Relaxed structures from a DFT study of F on N's site in GaN (P63mc)

They can include metastable forms and reference structures, such as a clean host or a free molecule. Learned potentials proposed many of the starting structures, and made any amorphous part.

A periodic cell (FGa78N77), relaxed in HSE06:
156
Lattice="11.1438 -2.7574 5.1846 -1.592 -8.2721 10.3692 6.3679 -5.5148 -10.3692" pbc="T T T"
N 7.954 -6.434 -8.412
Ga 6.358 -7.359 -7.787
N 4.756 -4.611 -5.86
N 6.36 -7.366 -5.833
N 9.557 -7.358 -5.833
N 12.736 -7.351 -5.823
Ga 6.357 -9.204 -5.18
Ga 7.957 -6.46 -5.229
Ga 4.776 -6.439 -5.194
Ga 11.144 -6.434 -5.189
N 6.296 -3.643 -3.352
N 7.966 -6.433 -3.256
N 6.372 -9.169 -3.224
N 9.553 -9.187 -3.232
N 12.736 -9.194 -3.229
N 15.914 -9.199 -3.241
N 4.785 -6.428 -3.235
N 11.145 -6.438 -3.24
N 3.171 -3.67 -3.24
Ga 7.924 -4.562 -2.953
Ga 4.785 -10.101 -2.592
Ga 7.96 -10.1 -2.591
Ga 11.145 -10.111 -2.588
Ga 14.326 -10.12 -2.595
Ga 9.562 -7.352 -2.577
Ga 12.737 -7.356 -2.594
Ga 15.907 -7.359 -2.622
Ga 6.381 -7.33 -2.567
Ga 4.762 -4.587 -2.627
F 7.618 -3.863 -1.19
N 4.753 -4.577 -0.66
N 11.192 -4.623 -0.65
N 6.363 -12.859 -0.636
N 4.8 -10.078 -0.636
N 7.961 -10.092 -0.639
N 11.162 -10.13 -0.638
N 14.336 -10.126 -0.639
N 9.602 -7.402 -0.641
N 12.755 -7.371 -0.643
N 3.21 -7.334 -0.638
N 6.45 -7.265 -0.619
N 3.166 -1.827 -0.639
Ga 11.155 -11.96 -0.005
Ga 14.33 -11.964 0
Ga 4.78 -11.925 -0.004
Ga 7.944 -11.92 -0.001
Ga 3.196 -9.177 -0.009
Ga 9.569 -9.206 0.002
Ga 12.746 -9.204 -0.002
Ga 6.4 -9.126 -0.007
Ga 11.165 -6.458 -0.004
Ga 4.817 -6.419 0.002
Ga 14.327 -6.434 -0.013
Ga 3.145 -3.667 -0.007
Ga 1.577 -0.909 0.002
Ga 8.127 -6.276 0.06
Ga 9.521 -3.889 0.062
Ga 6.162 -3.525 0.053
N 11.151 -11.953 1.949
N 3.18 -9.182 1.943
N 6.372 -9.181 1.944
N 3.183 -3.678 1.948
N 6.369 -3.671 1.948
N 9.544 -14.701 1.954
N 4.773 -11.942 1.953
N 7.958 -11.942 1.956
N 14.333 -11.946 1.955
N 9.565 -9.201 1.957
N 12.744 -9.196 1.954
N 7.968 -6.466 2.034
N 1.589 -6.433 1.954
N 4.782 -6.429 1.956
N 11.145 -6.439 1.957
N 9.566 -3.674 2.017
Ga 6.366 -12.864 2.581
Ga 9.557 -12.861 2.582
Ga 12.744 -12.868 2.587
Ga 4.778 -10.092 2.565
Ga 7.962 -10.097 2.582
Ga 11.152 -10.116 2.593
Ga 14.338 -10.107 2.591
Ga 6.372 -7.356 2.608
Ga 9.564 -7.369 2.616
Ga 12.732 -7.357 2.587
Ga 3.185 -7.347 2.588
Ga 1.588 -4.598 2.597
Ga 4.768 -4.602 2.603
Ga 7.973 -4.615 2.597
Ga 11.154 -4.605 2.609
Ga 3.182 -1.839 2.585
Ga 6.37 -1.819 2.602
N 6.366 -12.866 4.548
N 9.568 -12.871 4.531
N 12.748 -12.86 4.541
N 1.605 -10.11 4.54
N 4.776 -10.083 4.513
N 7.963 -10.099 4.535
N 11.151 -10.111 4.55
N 12.725 -7.356 4.543
N 3.18 -7.342 4.543
N 1.59 -4.593 4.549
N 4.776 -4.594 4.549
N 14.332 -15.611 4.557
N 6.36 -7.358 4.566
N 9.557 -7.363 4.57
N 7.951 -4.594 4.555
N 11.143 -4.601 4.561
Ga 4.731 -11.923 5.087
Ga 7.989 -11.934 5.131
Ga 12.738 -14.697 5.18
Ga 11.155 -11.948 5.182
Ga 3.184 -9.179 5.175
Ga 6.369 -9.196 5.191
Ga 9.556 -9.198 5.2
Ga 12.746 -9.193 5.184
Ga 1.584 -6.431 5.185
Ga 4.774 -6.435 5.191
Ga 7.958 -6.438 5.185
Ga 11.137 -6.439 5.196
Ga 3.183 -3.679 5.188
Ga 6.368 -3.676 5.19
Ga 9.547 -3.673 5.175
N 12.728 -14.701 7.129
N 7.981 -11.952 7.088
N 11.144 -11.951 7.134
N 3.171 -9.176 7.13
N 1.584 -6.423 7.138
N 4.776 -6.436 7.144
N 7.958 -6.444 7.143
N 11.139 -6.443 7.147
N 6.367 -9.213 7.15
N 9.539 -9.21 7.156
Ga 9.558 -12.879 7.774
Ga 12.738 -12.865 7.771
Ga 1.586 -10.103 7.771
Ga 4.754 -10.104 7.765
Ga 7.952 -10.142 7.813
Ga 11.142 -10.116 7.781
Ga 6.367 -7.366 7.779
Ga 9.545 -7.368 7.785
Ga -0.004 -7.349 7.777
Ga 3.175 -7.34 7.774
N 11.144 -10.116 9.734
N 4.705 -10.022 9.733
N 6.377 -7.379 9.733
N 9.546 -7.385 9.74
N 3.164 -7.312 9.728
N 7.945 -10.221 9.769
Ga 11.153 -11.952 10.368
Ga 6.374 -9.223 10.369
Ga 9.526 -9.24 10.375
Ga 3.133 -9.126 10.372
N 11.141 -11.945 12.324
N 6.37 -9.194 12.325
N 9.551 -9.184 12.33
Ga 7.966 -10.108 12.968

A periodic cell (FGa78N77, charge +1, net moment 1 μB), relaxed in HSE06:
156
Lattice="11.1438 -2.7574 5.1846 -1.592 -8.2721 10.3692 6.3679 -5.5148 -10.3692" pbc="T T T"
N 7.959 -6.434 -8.43
Ga 6.37 -7.35 -7.778
N 6.369 -7.35 -5.827
N 9.55 -7.353 -5.829
N 12.737 -7.356 -5.821
N 4.775 -4.592 -5.822
Ga 6.367 -9.186 -5.187
Ga 4.778 -6.434 -5.187
Ga 7.961 -6.434 -5.187
Ga 11.142 -6.439 -5.196
N 6.369 -9.193 -3.232
N 9.557 -9.192 -3.235
N 12.735 -9.192 -3.229
N 15.919 -9.191 -3.227
N 4.782 -6.445 -3.234
N 7.963 -6.436 -3.233
N 11.144 -6.444 -3.241
N 3.204 -3.702 -3.229
N 6.373 -3.68 -3.23
Ga 4.755 -10.067 -2.591
Ga 7.972 -10.088 -2.595
Ga 11.146 -10.113 -2.592
Ga 14.325 -10.109 -2.59
Ga 6.373 -7.354 -2.593
Ga 9.551 -7.355 -2.598
Ga 12.737 -7.356 -2.597
Ga 15.921 -7.354 -2.588
Ga 4.796 -4.617 -2.589
Ga 7.96 -4.6 -2.595
N 11.12 -4.607 -0.668
N 6.365 -12.868 -0.639
N 4.776 -10.109 -0.639
N 7.96 -10.117 -0.643
N 11.145 -10.11 -0.639
N 14.327 -10.104 -0.638
N 3.186 -7.351 -0.642
N 6.371 -7.358 -0.64
N 9.55 -7.356 -0.641
N 12.737 -7.348 -0.64
N 4.781 -4.605 -0.637
N 7.958 -4.599 -0.64
N 3.219 -1.856 -0.586
Ga 4.761 -11.941 0.014
Ga 7.976 -11.948 0.013
Ga 11.148 -11.946 0.002
Ga 14.323 -11.941 -0.003
Ga 3.184 -9.186 -0.004
Ga 6.369 -9.193 0
Ga 9.553 -9.195 -0.004
Ga 12.735 -9.19 0
Ga 4.781 -6.441 0.001
Ga 7.957 -6.437 -0.003
Ga 11.142 -6.444 -0.02
Ga 14.329 -6.442 0.006
Ga 3.194 -3.698 0.021
Ga 6.366 -3.679 0.001
Ga 9.537 -3.674 -0.007
Ga 1.612 -0.931 -0.013
N 9.55 -9.198 1.95
N 1.601 -6.427 1.945
N 11.143 -6.437 1.94
N 9.557 -14.7 1.97
N 7.958 -11.952 1.957
N 4.775 -11.949 1.956
N 11.141 -11.946 1.956
N 14.312 -11.932 1.951
N 3.19 -9.19 1.95
N 6.368 -9.194 1.952
N 12.73 -9.18 1.955
N 4.776 -6.437 1.955
N 7.956 -6.435 1.953
N 3.181 -3.682 1.967
N 6.349 -3.674 1.954
N 9.509 -3.677 1.955
Ga 6.366 -12.872 2.591
Ga 9.554 -12.864 2.6
Ga 12.73 -12.863 2.594
Ga 4.78 -10.11 2.594
Ga 7.956 -10.114 2.591
Ga 11.145 -10.109 2.593
Ga 14.323 -10.098 2.589
Ga 3.187 -7.353 2.59
Ga 6.364 -7.358 2.593
Ga 9.533 -7.374 2.588
Ga 12.746 -7.347 2.598
Ga 1.59 -4.592 2.595
Ga 4.768 -4.601 2.599
Ga 7.915 -4.6 2.596
Ga 3.184 -1.837 2.586
Ga 6.367 -1.838 2.597
Ga 10.966 -4.687 2.651
N 14.328 -15.625 4.546
N 6.366 -12.869 4.542
N 1.596 -10.111 4.543
N 4.774 -10.111 4.547
N 7.958 -10.108 4.541
N 11.144 -10.108 4.549
N 3.183 -7.356 4.547
N 6.367 -7.354 4.547
N 9.554 -7.347 4.539
N 12.739 -7.348 4.547
N 1.59 -4.594 4.548
N 7.958 -4.595 4.548
N 11.142 -4.592 4.546
N 9.552 -12.865 4.554
N 12.735 -12.866 4.551
N 4.776 -4.599 4.551
Ga 12.731 -14.706 5.181
Ga 4.777 -11.95 5.185
Ga 7.954 -11.946 5.175
Ga 11.143 -11.946 5.183
Ga 3.192 -9.189 5.192
Ga 6.368 -9.191 5.184
Ga 9.547 -9.189 5.175
Ga 12.741 -9.19 5.176
Ga 1.602 -6.428 5.168
Ga 4.777 -6.435 5.187
Ga 7.957 -6.434 5.186
Ga 11.147 -6.448 5.196
Ga 3.186 -3.674 5.179
Ga 6.364 -3.678 5.189
Ga 9.537 -3.667 5.199
N 12.738 -14.712 7.135
N 7.952 -11.944 7.13
N 3.212 -9.198 7.142
N 6.379 -9.19 7.138
N 9.547 -9.18 7.128
N 1.599 -6.436 7.128
N 4.771 -6.437 7.141
N 7.957 -6.43 7.138
N 11.142 -6.432 7.14
N 11.143 -11.946 7.154
Ga 9.528 -12.881 7.731
Ga 12.754 -12.878 7.745
Ga 11.145 -10.08 7.732
Ga 1.667 -10.157 7.835
Ga 4.803 -10.118 7.782
Ga 7.965 -10.108 7.773
Ga 3.191 -7.366 7.787
Ga 6.367 -7.352 7.777
Ga 9.546 -7.344 7.775
Ga -0.01 -7.146 7.836
N 4.788 -10.112 9.735
N 7.967 -10.111 9.734
N 11.143 -10.082 9.701
N 3.187 -7.356 9.736
N 6.369 -7.352 9.731
N 9.549 -7.345 9.729
Ga 11.127 -11.938 10.085
Ga 3.209 -9.188 10.393
Ga 6.372 -9.188 10.371
Ga 9.544 -9.176 10.362
F 10.659 -11.66 12.061
N 6.367 -9.188 12.325
N 9.53 -9.151 12.323
Ga 7.949 -10.103 12.966

A periodic cell (FGa78N77, charge +2), relaxed in HSE06:
156
Lattice="11.1438 -2.7574 5.1846 -1.592 -8.2721 10.3692 6.3679 -5.5148 -10.3692" pbc="T T T"
N 7.956 -6.432 -8.433
Ga 6.366 -7.35 -7.776
N 6.367 -7.351 -5.827
N 12.732 -7.352 -5.826
N 9.546 -7.349 -5.828
N 4.773 -4.593 -5.823
Ga 6.365 -9.186 -5.191
Ga 4.774 -6.437 -5.193
Ga 7.956 -6.432 -5.187
Ga 11.138 -6.436 -5.194
N 6.364 -9.195 -3.235
N 9.555 -9.188 -3.238
N 12.734 -9.19 -3.234
N 15.918 -9.19 -3.228
N 4.771 -6.442 -3.239
N 7.955 -6.433 -3.233
N 11.139 -6.439 -3.236
N 3.173 -3.681 -3.241
N 6.358 -3.672 -3.234
Ga 4.756 -10.074 -2.595
Ga 7.973 -10.076 -2.595
Ga 11.146 -10.108 -2.595
Ga 14.322 -10.108 -2.593
Ga 6.367 -7.353 -2.596
Ga 9.546 -7.351 -2.599
Ga 12.732 -7.356 -2.601
Ga 15.92 -7.355 -2.591
Ga 4.792 -4.626 -2.596
Ga 7.952 -4.597 -2.599
N 6.365 -12.864 -0.639
N 4.775 -10.111 -0.645
N 7.956 -10.112 -0.645
N 11.141 -10.108 -0.642
N 14.324 -10.107 -0.641
N 6.365 -7.352 -0.644
N 9.547 -7.351 -0.642
N 3.183 -7.349 -0.644
N 12.732 -7.35 -0.641
N 4.769 -4.591 -0.647
N 7.954 -4.593 -0.643
N 11.127 -4.6 -0.642
N 3.182 -1.835 -0.639
Ga 4.754 -11.936 0.018
Ga 7.976 -11.937 0.02
Ga 11.147 -11.942 0.002
Ga 14.32 -11.943 -0.007
Ga 6.366 -9.187 -0.003
Ga 9.551 -9.192 -0.006
Ga 12.732 -9.194 -0.004
Ga 4.775 -6.435 -0.003
Ga 7.953 -6.433 -0.007
Ga 11.138 -6.449 -0.018
Ga 14.325 -6.449 -0.017
Ga 3.18 -3.694 0.017
Ga 6.361 -3.673 -0.007
Ga 1.588 -0.917 -0.002
N 14.314 -11.944 1.949
N 3.19 -9.186 1.948
N 6.368 -9.189 1.949
N 9.549 -9.198 1.948
N 1.596 -6.424 1.949
N 4.774 -6.429 1.949
N 7.959 -6.429 1.949
N 11.144 -6.438 1.943
N 6.356 -3.668 1.945
N 9.544 -3.665 1.943
N 9.547 -14.701 1.958
N 4.773 -11.947 1.957
N 7.956 -11.949 1.958
N 11.139 -11.948 1.955
N 12.729 -9.185 1.952
N 3.18 -3.67 1.955
Ga 6.365 -12.868 2.593
Ga 9.551 -12.863 2.6
Ga 12.726 -12.865 2.595
Ga 4.782 -10.106 2.59
Ga 7.953 -10.11 2.591
Ga 11.141 -10.113 2.594
Ga 14.319 -10.107 2.588
Ga 6.362 -7.351 2.587
Ga 9.525 -7.381 2.589
Ga 12.73 -7.365 2.603
Ga 3.187 -7.347 2.584
Ga 1.59 -4.587 2.593
Ga 4.769 -4.594 2.592
Ga 7.917 -4.596 2.59
Ga 3.18 -1.833 2.593
Ga 6.362 -1.834 2.593
Ga 10.924 -4.717 2.671
N 14.326 -15.623 4.547
N 6.363 -12.867 4.543
N 1.602 -10.115 4.543
N 4.774 -10.108 4.544
N 7.956 -10.106 4.542
N 3.182 -7.35 4.543
N 6.366 -7.348 4.54
N 9.551 -7.346 4.539
N 12.733 -7.348 4.546
N 1.589 -4.593 4.546
N 4.773 -4.593 4.542
N 7.959 -4.591 4.539
N 11.14 -4.593 4.544
N 9.549 -12.864 4.555
N 12.732 -12.865 4.552
N 11.141 -10.107 4.551
Ga 12.726 -14.705 5.18
Ga 4.775 -11.947 5.178
Ga 7.951 -11.944 5.175
Ga 11.14 -11.946 5.184
Ga 14.327 -11.942 5.177
Ga 3.197 -9.18 5.168
Ga 6.368 -9.185 5.176
Ga 9.544 -9.189 5.176
Ga 12.737 -9.193 5.178
Ga 11.141 -6.452 5.202
Ga 1.604 -6.422 5.168
Ga 4.779 -6.428 5.179
Ga 7.954 -6.431 5.181
Ga 3.185 -3.671 5.177
Ga 6.361 -3.674 5.183
Ga 9.53 -3.664 5.203
N 12.735 -14.712 7.135
N 7.947 -11.942 7.133
N 3.183 -9.18 7.129
N 6.37 -9.182 7.131
N 9.544 -9.18 7.133
N 1.597 -6.435 7.129
N 4.77 -6.433 7.134
N 7.955 -6.428 7.133
N 11.14 -6.43 7.141
N 11.141 -11.945 7.165
Ga 9.523 -12.879 7.731
Ga 12.759 -12.879 7.733
Ga 11.142 -10.077 7.733
Ga 4.81 -10.11 7.774
Ga 7.958 -10.104 7.767
Ga 3.196 -7.342 7.79
Ga 6.367 -7.345 7.774
Ga 9.542 -7.342 7.774
Ga 1.803 -10.231 7.856
Ga -0.004 -7.103 7.856
N 4.77 -10.105 9.725
N 7.956 -10.107 9.727
N 11.14 -10.092 9.728
N 6.364 -7.35 9.727
N 3.181 -7.35 9.733
N 9.548 -7.349 9.729
Ga 11.14 -11.946 10.038
Ga 7.939 -11.938 10.351
Ga 3.198 -9.175 10.389
Ga 6.362 -9.182 10.367
Ga 9.534 -9.178 10.352
F 11.14 -11.946 12.346
N 6.365 -9.19 12.322
N 9.539 -9.191 12.313
Ga 7.942 -10.1 12.973

A periodic cell (FGa78N77, charge +1, net moment 1 μB), relaxed in HSE06:
156
Lattice="11.1438 -2.7574 5.1846 -1.592 -8.2721 10.3692 6.3679 -5.5148 -10.3692" pbc="T T T"
N 7.958 -6.433 -8.415
Ga 6.362 -7.352 -7.787
N 9.554 -7.356 -5.831
N 12.734 -7.353 -5.824
N 6.364 -7.348 -5.832
N 4.761 -4.598 -5.837
Ga 6.371 -9.183 -5.189
Ga 7.959 -6.45 -5.221
Ga 4.771 -6.434 -5.194
Ga 11.142 -6.434 -5.191
N 6.341 -3.659 -3.264
N 6.368 -9.186 -3.235
N 9.547 -9.188 -3.234
N 12.733 -9.19 -3.237
N 15.913 -9.194 -3.24
N 4.777 -6.432 -3.236
N 7.958 -6.435 -3.238
N 11.137 -6.433 -3.235
N 3.178 -3.673 -3.238
Ga 7.957 -4.573 -2.88
Ga 4.775 -10.105 -2.594
Ga 7.957 -10.109 -2.595
Ga 11.142 -10.109 -2.597
Ga 14.323 -10.11 -2.597
Ga 6.359 -7.354 -2.59
Ga 9.555 -7.357 -2.59
Ga 12.732 -7.354 -2.597
Ga 15.909 -7.357 -2.606
Ga 4.763 -4.598 -2.616
F 7.954 -4.033 -0.905
N 4.769 -4.598 -0.655
N 11.146 -4.598 -0.654
N 6.363 -12.868 -0.641
N 4.767 -10.12 -0.642
N 7.956 -10.112 -0.64
N 11.151 -10.117 -0.645
N 14.325 -10.106 -0.644
N 6.355 -7.376 -0.641
N 9.56 -7.381 -0.641
N 3.187 -7.348 -0.642
N 12.726 -7.348 -0.643
N 3.177 -1.835 -0.642
Ga 4.77 -11.953 -0.001
Ga 7.95 -11.944 -0.001
Ga 11.147 -11.948 -0.006
Ga 14.326 -11.941 -0.005
Ga 6.357 -9.213 -0.001
Ga 9.559 -9.217 -0.001
Ga 12.734 -9.189 -0.006
Ga 4.78 -6.442 0.004
Ga 11.132 -6.443 0.003
Ga 14.318 -6.433 -0.009
Ga 3.153 -3.673 -0.007
Ga 1.583 -0.915 -0.001
Ga 7.959 -6.52 0.055
Ga 6.193 -3.566 0.055
N 9.55 -14.706 1.948
N 11.145 -11.951 1.947
N 14.328 -11.946 1.949
N 3.18 -9.189 1.947
N 12.735 -9.191 1.949
N 1.591 -6.431 1.949
N 3.186 -3.678 1.945
N 6.367 -3.674 1.95
N 4.77 -11.952 1.955
N 7.956 -11.949 1.955
N 6.362 -9.198 1.951
N 9.555 -9.199 1.951
N 7.957 -6.472 2.002
N 4.776 -6.435 1.954
N 11.138 -6.435 1.953
N 9.547 -3.674 1.951
Ga 6.364 -12.867 2.587
Ga 9.555 -12.865 2.582
Ga 12.737 -12.861 2.588
Ga 4.769 -10.11 2.581
Ga 7.958 -10.106 2.584
Ga 11.147 -10.115 2.589
Ga 14.326 -10.109 2.588
Ga 3.178 -7.353 2.588
Ga 6.351 -7.371 2.612
Ga 9.563 -7.372 2.61
Ga 12.733 -7.356 2.584
Ga 1.589 -4.595 2.589
Ga 4.763 -4.607 2.602
Ga 7.957 -4.619 2.576
Ga 11.151 -4.606 2.601
Ga 3.183 -1.84 2.584
Ga 6.368 -1.821 2.602
N 14.322 -15.628 4.546
N 9.561 -12.87 4.535
N 12.737 -12.867 4.54
N 1.595 -10.11 4.538
N 4.771 -10.099 4.535
N 7.961 -10.098 4.538
N 11.145 -10.111 4.542
N 12.728 -7.355 4.538
N 3.181 -7.348 4.542
N 1.592 -4.591 4.542
N 4.776 -4.595 4.545
N 7.955 -4.596 4.528
N 11.139 -4.596 4.545
N 6.366 -12.862 4.558
N 6.359 -7.357 4.558
N 9.555 -7.354 4.556
Ga 4.746 -11.933 5.135
Ga 7.984 -11.932 5.137
Ga 12.732 -14.703 5.182
Ga 11.15 -11.947 5.177
Ga 14.326 -11.946 5.178
Ga 3.182 -9.183 5.178
Ga 6.366 -9.192 5.184
Ga 9.557 -9.19 5.184
Ga 12.735 -9.193 5.18
Ga 1.594 -6.428 5.181
Ga 4.771 -6.434 5.187
Ga 7.956 -6.435 5.177
Ga 11.141 -6.434 5.186
Ga 3.183 -3.678 5.183
Ga 6.368 -3.677 5.181
Ga 9.543 -3.68 5.179
N 12.728 -14.704 7.133
N 7.98 -11.932 7.107
N 11.143 -11.946 7.133
N 3.176 -9.185 7.133
N 6.365 -9.195 7.142
N 9.553 -9.187 7.137
N 1.586 -6.431 7.134
N 4.771 -6.432 7.138
N 7.957 -6.432 7.132
N 11.146 -6.431 7.135
Ga 9.56 -12.87 7.755
Ga 12.736 -12.867 7.767
Ga 1.587 -10.107 7.771
Ga 4.766 -10.094 7.767
Ga 7.965 -10.095 7.769
Ga 11.145 -10.106 7.771
Ga -0.002 -7.35 7.775
Ga 3.177 -7.344 7.772
Ga 6.366 -7.347 7.771
Ga 9.551 -7.345 7.769
N 4.751 -10.072 9.728
N 7.981 -10.075 9.73
N 11.144 -10.106 9.727
N 6.37 -7.352 9.725
N 3.176 -7.335 9.725
N 9.556 -7.333 9.723
Ga 11.169 -11.942 10.363
Ga 8.128 -11.841 10.425
Ga 3.155 -9.154 10.366
Ga 6.367 -9.178 10.37
Ga 9.575 -9.152 10.368
N 11.136 -11.948 12.315
N 6.366 -9.19 12.32
N 9.55 -9.188 12.32
Ga 7.957 -10.092 12.972
